Relaxed structures: MgB2F8

In MgB2F8, a fraction x of the B atoms was replaced by Al. Every composition used one cell of 11 atoms with 2 of these sites, and the atoms and the lattice relaxed.

MgB2F8 (C2/m), relaxed in rVV10 (our DFT code):
{"group": "C2/m", "cell": {"a": 8.847, "b": 5.15, "c": 5.596, "beta": 90.11}, "sites": [["B", "4i", 0.1597, 0.5, 0.2949], ["F", "4i", 0.1804, 0.5, 0.5358], ["F", "4i", 0.1995, 0, 0.8334], ["F", "8j", 0.0761, 0.2752, 0.2184], ["Mg", "2a", 0, 0, 0]]}

MgB2F8 (C2/m), relaxed in vdW-DF2 (VASP):
{"group": "C2/m", "cell": {"a": 8.929, "b": 5.177, "c": 5.624, "beta": 90.05}, "sites": [["B", "4i", 0.1617, 0.5, 0.2957], ["F", "4i", 0.1762, 0.5, 0.5379], ["F", "4i", 0.1944, 0, 0.823], ["F", "8j", 0.0805, 0.2748, 0.2135], ["Mg", "2a", 0, 0, 0]]}

MgB2F8 (C2/m), relaxed in PBEsol+D3(BJ) (GPAW):
{"group": "C2/m", "cell": {"a": 8.699, "b": 5.112, "c": 5.451, "beta": 90.3}, "sites": [["B", "4i", 0.1572, 0.5, 0.296], ["F", "4i", 0.1883, 0.5, 0.539], ["F", "4i", 0.2071, 0, 0.8492], ["F", "8j", 0.0696, 0.2758, 0.2275], ["Mg", "2a", 0, 0, 0]]}

MgAlBF8 (Cm), relaxed in vdW-DF2 (VASP):
{"group": "Cm", "cell": {"a": 9.364, "b": 5.404, "c": 5.743, "beta": 90.05}, "sites": [["Al", "2a", 0.1662, 0.5, 0.3059], ["B", "2a", 0.3339, 0, 0.7073], ["F", "2a", 0.1683, 0.5, 0.5981], ["F", "2a", 0.19, 0, 0.7997], ["F", "2a", 0.3316, 0, 0.4661], ["F", "2a", 0.3326, 0.5, 0.1824], ["F", "4b", 0.0813, 0.2486, 0.1883], ["F", "4b", 0.4073, 0.2173, 0.7939], ["Mg", "2a", 0, 0, 0.9761]]}

MgAlBF8 (Cm), relaxed in PBEsol+D3(BJ) (GPAW):
{"group": "Cm", "cell": {"a": 9.218, "b": 5.298, "c": 5.411, "beta": 90.37}, "sites": [["Al", "2a", 0.1632, 0.5, 0.3147], ["B", "2a", 0.3389, 0, 0.7004], ["F", "2a", 0.1872, 0.5, 0.6202], ["F", "2a", 0.2106, 0, 0.8445], ["F", "2a", 0.3065, 0, 0.4531], ["F", "2a", 0.3173, 0.5, 0.1449], ["F", "4b", 0.064, 0.2488, 0.2136], ["F", "4b", 0.4236, 0.2164, 0.7618], ["Mg", "2a", 0.0012, 0, 0.9714]]}

MgAlBF8 (Cm), relaxed in r2SCAN+D3(BJ) (our DFT code):
{"group": "Cm", "cell": {"a": 9.206, "b": 5.313, "c": 5.637, "beta": 90.05}, "sites": [["Al", "2a", 0.1664, 0.5, 0.3073], ["B", "2a", 0.3337, 0, 0.7065], ["F", "2a", 0.1678, 0.5, 0.5995], ["F", "2a", 0.1901, 0, 0.7976], ["F", "2a", 0.332, 0, 0.4648], ["F", "2a", 0.3329, 0.5, 0.1848], ["F", "4b", 0.082, 0.249, 0.1886], ["F", "4b", 0.4066, 0.2164, 0.7934], ["Mg", "2a", 0, 0, 0.9753]]}

MgAlBF8 (Cm), relaxed in HSE06+D3(BJ) (our DFT code):
{"group": "Cm", "cell": {"a": 9.207, "b": 5.316, "c": 5.799, "beta": 90.0}, "sites": [["Al", "2a", 0.1666, 0.5, 0.3005], ["B", "2a", 0.3334, 0, 0.7135], ["F", "2a", 0.1669, 0.5, 0.5836], ["F", "2a", 0.1897, 0, 0.8], ["F", "2a", 0.3332, 0, 0.4794], ["F", "2a", 0.3332, 0.5, 0.182], ["F", "4b", 0.0831, 0.2498, 0.1827], ["F", "4b", 0.4055, 0.2157, 0.7993], ["Mg", "2a", 0, 0, 0.9767]]}

MgAl2F8 (C2/m), relaxed in rVV10 (our DFT code):
{"group": "C2/m", "cell": {"a": 9.628, "b": 5.518, "c": 5.988, "beta": 90.58}, "sites": [["Al", "4i", 0.1677, 0.5, 0.2979], ["F", "4i", 0.1716, 0, 0.8191], ["F", "4i", 0.1745, 0.5, 0.5778], ["F", "8j", 0.0807, 0.2532, 0.1964], ["Mg", "2a", 0, 0, 0]]}

MgAl2F8 (C2/m), relaxed in vdW-DF2 (VASP):
{"group": "C2/m", "cell": {"a": 9.687, "b": 5.554, "c": 6.044, "beta": 90.6}, "sites": [["Al", "4i", 0.1666, 0.5, 0.2956], ["F", "4i", 0.1744, 0, 0.8277], ["F", "4i", 0.1772, 0.5, 0.5748], ["F", "8j", 0.0778, 0.2533, 0.1977], ["Mg", "2a", 0, 0, 0]]}

MgAl2F8 (C2/m), relaxed in PBEsol+D3(BJ) (GPAW):
{"group": "C2/m", "cell": {"a": 9.595, "b": 5.361, "c": 5.608, "beta": 90.71}, "sites": [["Al", "4i", 0.1653, 0.5, 0.3056], ["F", "4i", 0.1903, 0, 0.868], ["F", "4i", 0.2043, 0.5, 0.598], ["F", "8j", 0.0595, 0.2554, 0.2293], ["Mg", "2a", 0, 0, 0]]}
